Relaxed structures: amorphous Fe43B30Co17Cr10

A learned potential made each cell by melting and quenching, and DFT then relaxed it at 0 K.

A cell of the glass, with its volume free (B29Co17Cr10Fe42), relaxed in r2SCAN:
98
Lattice="9.8742 0 0 0 9.8742 0 0 0 9.8742" pbc="T T T"
Fe 3.913 8.283 0.139
Fe 9.248 3.86 0.572
Fe 8.729 0.348 0.711
Fe 1.007 1.502 0.803
Fe 2.678 3.502 0.923
Cr 5.945 3.803 0.876
Fe 5.622 6.614 0.906
Fe 0.008 6.554 1.024
Cr 3.697 0.822 1.131
B 7.812 2.247 1.151
Fe 2.745 6.391 1.205
Co 1.56 8.891 1.252
Fe 7.737 8.056 1.373
B 1.281 4.964 1.57
B 4.217 5.034 1.571
Fe 7.691 5.631 1.63
Co 5.713 9.044 1.873
B 0.844 3.32 1.963
B 9.649 8.41 2.055
Fe 6.113 1.61 2.185
B 3.27 8.827 2.289
B 0.247 0.189 2.36
Fe 9.293 2.013 2.696
Co 7.579 3.577 2.772
B 6.586 7.049 2.921
Fe 3.849 2.703 3.038
Co 9.703 4.844 3.024
Fe 5.585 5.16 3.036
Cr 1.443 6.832 3.085
Fe 2.042 0.758 3.227
Fe 3.026 4.989 3.334
Cr 4.338 7.289 3.306
Fe 8.262 9.611 3.258
B 6.367 0.218 3.543
B 5.8 3.105 3.531
Fe 8.779 7.142 3.468
B 7.647 5.454 3.718
Cr 4.355 0.254 3.823
Co 1.5 2.97 3.779
B 6.108 8.465 3.904
B 2.782 8.684 3.995
Fe 0.659 8.827 4.062
Fe 7.244 1.832 4.429
B 4.652 4.107 4.489
B 3.036 1.772 4.948
Cr 9.051 3.37 4.91
Fe 6.621 4.307 5.045
Fe 9.568 0.83 5.197
Fe 6.529 6.88 5.187
B 0.308 7.044 5.183
Co 5.025 2.315 5.287
Fe 1.109 4.965 5.251
Fe 2.367 7.15 5.32
Co 4.413 5.841 5.449
Co 8.653 5.75 5.501
Co 3.075 3.745 5.592
Fe 4.493 8.335 5.649
Cr 8.445 8.422 5.587
Co 6.334 9.806 5.577
Fe 2.354 9.842 5.759
B 4.336 0.6 6.013
Co 1.124 2.512 6.1
B 7.784 1.334 6.312
B 6.884 5.405 6.76
Fe 7.431 3.27 6.927
B 6.482 8.304 6.97
Fe 0.544 8.724 7.009
B 9.284 1.769 7.146
B 1.023 0.859 7.157
Co 3.254 1.855 7.23
Cr 4.999 4.022 7.214
Fe 0.605 6.377 7.22
Co 5.905 1.56 7.346
B 1.602 4.106 7.26
Co 2.922 5.558 7.273
Fe 9.375 4.269 7.521
Fe 3.019 7.86 7.52
Fe 5.276 6.727 7.595
Co 7.968 6.938 7.603
Fe 7.833 9.759 7.784
Fe 4.745 9.541 7.95
Fe 0.956 2.535 8.538
B 2.835 3.618 8.537
B 9.789 0.567 8.608
B 6.361 2.925 8.736
Fe 2.067 9.852 8.823
Cr 7.082 4.952 8.906
Fe 8.283 2.189 8.956
B 9.264 5.829 9.002
Fe 4.516 2.432 9.23
Co 1.669 7.282 9.187
Fe 6.491 8.224 9.165
Fe 9.379 8.311 9.208
Co 1.315 4.982 9.266
Cr 4.142 5.139 9.317
B 2.642 1.929 9.354
B 7.955 6.756 9.707
Fe 6.283 0.928 9.815

A cell of the glass, with its volume free (B31Co17Cr10Fe44), relaxed in r2SCAN:
102
Lattice="9.9765 0 0 0 9.9765 0 0 0 9.9765" pbc="T T T"
Fe 4.731 3.909 0.025
Fe 8.541 0.681 0.202
B 1.302 8.429 0.303
B 8.252 8.169 0.565
B 6.404 7.721 0.707
Fe 2.867 9.707 0.717
B 9.751 9.096 0.814
Fe 2.187 4.982 0.899
B 4.724 8.481 0.954
Cr 5.172 6.016 1.148
Cr 0.874 1.062 1.211
Fe 2.957 2.429 1.195
Fe 2.804 7.286 1.172
Fe 0.168 7.026 1.316
Fe 9.449 4.881 1.63
Co 7.091 4.667 1.819
Fe 7.031 9.373 1.759
Fe 4.868 0.466 1.864
B 7.247 1.438 1.853
Fe 5.678 2.78 1.851
B 1.014 3.272 1.937
Fe 9.068 2.574 1.984
B 3.986 4.173 2.017
Fe 7.71 6.855 2.099
B 8.93 8.472 2.424
B 2.742 0.693 2.569
B 1.306 5.81 2.731
Cr 1.051 9.158 2.658
Co 8.868 0.474 2.926
Co 5.53 8.02 2.886
Fe 3.436 8.684 3.03
Fe 3.69 6.016 3.075
B 6.106 6.166 3.128
Co 2.275 4.069 3.199
B 1.995 7.303 3.409
Fe 3.835 2.298 3.473
Fe 5.381 4.383 3.543
Fe 7.426 2.967 3.605
Fe 1.127 1.866 3.651
Fe 9.871 4.065 3.827
Fe 9.787 7.007 3.809
B 4.436 0.354 3.896
Cr 6.516 0.662 3.982
Fe 7.806 5.415 4.157
B 9.035 2.023 4.345
Fe 7.512 8.066 4.29
B 5.717 2.629 4.54
Co 2.587 0.316 4.611
B 3.571 7.349 4.609
Co 1.953 5.83 4.898
Co 5.398 6.34 5.012
Fe 9.847 0.073 5.148
B 1.527 3.761 5.134
Cr 3.744 4.153 5.205
B 8.368 3.668 5.349
Fe 1.674 8.256 5.323
Cr 5.01 8.861 5.365
Co 4.663 1.501 5.669
B 7.372 9.578 5.721
Co 6.236 4.01 5.915
Co 0.081 2.564 5.975
Fe 9.847 5.16 5.954
Fe 7.604 1.783 6.133
Fe 2.373 2.091 6.095
Fe 9.124 7.758 6.156
Co 7.493 5.917 6.394
Co 3.614 7.157 6.61
B 2.78 5.34 6.759
B 4.625 5.425 6.792
Cr 6.567 7.857 7.028
Fe 2.785 9.852 6.951
B 0.816 0.823 7.058
B 0.696 8.921 7.13
Fe 5.997 0.376 7.298
Co 1.219 6.634 7.327
Fe 8.641 9.854 7.425
Fe 8.347 3.982 7.523
B 4.508 8.699 7.536
B 4.068 1.469 7.615
Fe 3.846 3.552 7.56
Fe 1.407 3.944 7.581
B 9.022 6.182 7.634
Fe 5.957 2.715 7.942
Fe 9.589 2.047 8.309
Fe 5.934 5.139 8.341
B 7.565 1.485 8.409
Fe 2.522 8.211 8.587
Co 2.265 1.7 8.692
Fe 3.239 5.711 8.805
Cr 9.616 7.863 8.868
Fe 0.801 9.968 8.958
Co 4.366 0.001 9.08
Fe 0.083 5.245 9.14
Fe 4.977 7.452 9.113
Fe 6.897 9.098 9.162
B 4.195 2.112 9.272
B 2.721 3.581 9.336
Cr 7.718 6.176 9.58
B 1.444 6.717 9.584
Cr 7.723 3.267 9.89
Co 6.119 1.376 9.972
Co 0.715 3.229 9.954

A cell of the glass, with its volume free (B29Co17Cr10Fe42), relaxed in r2SCAN:
98
Lattice="9.8793 0 0 0 9.8793 0 0 0 9.8793" pbc="T T T"
B 4.895 8.301 0.206
Fe 3.541 1.918 0.336
Co 9.093 2.646 0.313
Fe 8.96 0.072 0.436
Cr 6.34 6.788 0.397
B 5.548 1.333 0.733
Fe 6.607 9.402 0.937
Cr 1.529 3.054 1.008
B 1.963 5.181 1.177
Fe 9.722 5.05 1.279
Fe 3.635 6.909 1.407
Fe 1.382 8.811 1.39
Fe 5.704 4.293 1.557
B 7.654 5.756 1.607
Cr 7.293 1.972 1.671
Fe 4.037 9.737 1.685
B 2.262 1.031 1.795
B 7.921 4.005 1.88
Cr 9.166 7.47 1.902
B 5.435 7.989 1.896
Fe 0.245 1.159 2.221
B 7.999 0.144 2.434
Co 3.446 4.632 2.46
Fe 4.764 2.236 2.643
B 1.402 4.297 2.625
Fe 9.503 3.231 2.828
Fe 1.383 6.313 2.809
B 2.619 7.983 2.929
Fe 5.733 6.155 3.104
Fe 7.193 8.094 3.115
Co 8.452 5.455 3.396
Cr 2.436 2.507 3.496
B 3.4 6.473 3.473
Co 9.504 9.311 3.517
B 8.416 1.531 3.643
Fe 4.453 8.401 3.629
Fe 2.153 9.845 3.611
B 4.985 4.039 3.663
B 1.069 8.107 3.683
Fe 6.355 0.649 3.797
Fe 7.008 3.41 3.767
B 8.994 3.212 4.696
Cr 0.912 4.658 4.654
B 7.398 6.57 4.696
Fe 4.214 0.633 4.757
B 4.489 6.751 4.76
Co 0.327 1.554 4.882
Co 3.556 4.89 4.91
Fe 9.502 7.07 4.9
Cr 8.112 9.608 5.213
Co 5.144 2.781 5.308
Fe 2.191 7.029 5.34
B 2.284 1.054 5.351
Fe 5.881 5.336 5.369
Fe 5.982 8.128 5.451
Fe 0.889 9.174 5.699
Fe 7.658 2.036 5.751
Fe 8.211 4.744 5.771
Co 2.542 3.075 5.924
Co 5.9 0.463 6.51
B 6.517 3.778 6.469
B 0.108 5.355 6.547
Fe 0.209 3.245 6.617
Fe 4.191 6.769 6.695
Fe 7.757 7.067 6.688
Fe 3.436 9.184 6.814
B 9.12 8.652 6.899
B 7.424 9.198 7.112
Co 1.483 1.195 7.158
Fe 3.985 1.729 7.209
Fe 2.145 5.267 7.15
B 6.045 2.332 7.317
Fe 4.459 4.209 7.414
Fe 9.077 0.835 7.475
Co 0.237 7.003 7.521
B 8.65 5.405 7.74
B 2.316 7.374 7.682
Fe 6.476 5.537 7.81
Cr 8.003 3.201 7.957
Fe 5.809 8.272 8.092
Fe 2.311 3.064 8.373
Fe 0.937 9.042 8.36
B 2.833 0.686 8.531
B 0.267 2.374 8.516
Co 7.126 0.985 8.833
Fe 0.358 4.477 8.839
Co 8.174 8.47 8.762
Cr 4.115 6.597 8.863
Co 4.83 0.312 9.002
Co 5.54 2.896 9.229
Fe 3.021 8.694 9.379
B 5.378 4.96 9.477
Co 8.67 6.372 9.51
Cr 1.564 6.66 9.647
Fe 1.234 1.005 9.744
Fe 7.471 4.426 9.808
Co 3.423 4.54 9.81
B 9.838 8.025 9.824

A cell of the glass, with its volume free (B31Co17Cr10Fe44), relaxed in r2SCAN:
102
Lattice="9.9865 0 0 0 9.9865 0 0 0 9.9865" pbc="T T T"
Co 6.802 8.58 0.001
B 0.002 7.167 0.416
Fe 3.899 1.625 0.646
Fe 0.507 9.243 0.599
Fe 6.289 2.419 0.882
B 8.071 4.638 1.043
Fe 5.158 7.064 1.014
B 8.627 8.452 1.001
Fe 7.571 6.645 1.149
Co 8.059 0.421 1.173
Cr 0.2 3.844 1.156
Fe 3.147 9.329 1.212
Fe 4.23 3.986 1.329
B 2.296 4.887 1.344
B 9.494 5.756 1.273
Cr 2.242 7.052 1.437
Fe 0.903 1.406 1.729
Fe 5.467 9.95 1.768
Fe 8.414 2.706 1.947
Fe 6.259 4.55 2.185
Co 9.735 7.397 2.439
B 9.429 9.43 2.409
B 2.958 1.151 2.573
B 6.899 1.239 2.595
Fe 2.377 3.264 2.679
Fe 7.362 8.532 2.8
Co 3.918 5.65 2.949
Fe 1.537 9.197 2.869
Fe 4.912 2.175 2.957
Fe 0.989 5.442 2.951
B 6.263 6.469 3.034
Cr 8.287 5.289 3.161
Co 4.925 8.102 3.222
Fe 8.674 0.869 3.683
Fe 0.014 3.227 3.764
Fe 7.121 2.796 3.955
Fe 1.393 1.251 4.072
Fe 3.684 9.954 4.145
B 3.911 3.769 4.164
B 2.475 4.892 4.15
Fe 6.049 0.258 4.256
B 3.284 2.059 4.264
Fe 2.765 7.403 4.311
B 9.417 6.572 4.35
B 5.094 6.587 4.52
Fe 9.733 8.62 4.503
Fe 6.032 4.776 4.646
B 7.84 9.37 4.831
Fe 7.159 7.273 4.899
B 1.695 9.352 4.909
B 8.649 2.604 5.304
Cr 8.577 4.768 5.393
Fe 1.157 5.926 5.444
Cr 4.969 2.533 5.645
Cr 2.243 3.366 5.625
Fe 3.782 5.383 5.592
B 0.122 3.257 5.904
Fe 4.834 8.041 5.919
B 3.052 8.909 5.863
Cr 9.976 1.069 5.958
Fe 7.356 1.167 6.053
B 7.059 3.255 6.053
B 6.616 9.098 6.072
Fe 2.519 0.875 6.264
B 5.639 6.209 6.283
Fe 9.011 6.75 6.492
Fe 1.109 8.193 6.532
Co 4.868 0.309 6.618
Co 8.63 9.125 6.676
Co 0.591 4.649 7.318
Co 8.72 2.919 7.388
Fe 6.99 4.999 7.368
Co 2.628 6.321 7.416
Co 6.99 7.436 7.393
Fe 4.661 4.541 7.596
Fe 1.186 2.374 7.726
B 2.553 4.264 7.788
B 0.508 6.595 7.793
Co 3.198 8.767 7.815
B 8.539 0.864 7.856
Cr 3.683 2.27 7.873
Fe 0.486 9.903 8.014
Fe 6.706 9.892 8.033
Fe 6.232 2.442 8.062
Co 4.954 6.965 8.35
Fe 8.911 8.093 8.819
B 9.983 3.674 8.992
Cr 8.843 5.594 9.101
Fe 1.558 7.842 9.084
B 6.867 6.669 9.213
Fe 2.249 0.623 9.274
B 7.673 1.338 9.33
Co 4.642 9.472 9.363
B 4.737 3.323 9.452
Co 8.041 3.36 9.55
Fe 1.262 5.478 9.501
Cr 9.765 1.616 9.578
Co 3.544 5.461 9.623
B 3.514 7.656 9.713
Fe 2.231 3.198 9.849
Co 6.13 4.85 9.754
B 6.208 0.615 9.898
